Relaxed crystal structures

ScInN2 (P-6m2), relaxed in r2SCAN:
{"group": "P-6m2", "cell": {"a": 3.735, "c": 4.656}, "sites": [["Sc", "1c", "1/3", "2/3", 0], ["N", "1e", "2/3", "1/3", 0], ["In", "1f", "2/3", "1/3", 0.5], ["N", "1d", "1/3", "2/3", 0.5]]}

InN (Pbam), relaxed in r2SCAN:
{"group": "Pbam", "cell": {"a": 12.301, "b": 5.81, "c": 3.558}, "sites": [["In", "4g", 0.0881, 0.3074, 0], ["N", "4g", 0.088, 0.6879, 0], ["In", "4h", 0.1658, 0.8113, 0.5], ["N", "4h", 0.1672, 0.1849, 0.5]]}

LuInN2 (P3m1), relaxed in r2SCAN:
{"group": "P3m1", "cell": {"a": 3.447, "c": 5.687}, "sites": [["Lu", "1a", 0, 0, 0], ["N", "1b", "1/3", "2/3", 0.1663], ["In", "1b", "1/3", "2/3", 0.5306], ["N", "1c", "2/3", "1/3", 0.7145]]}
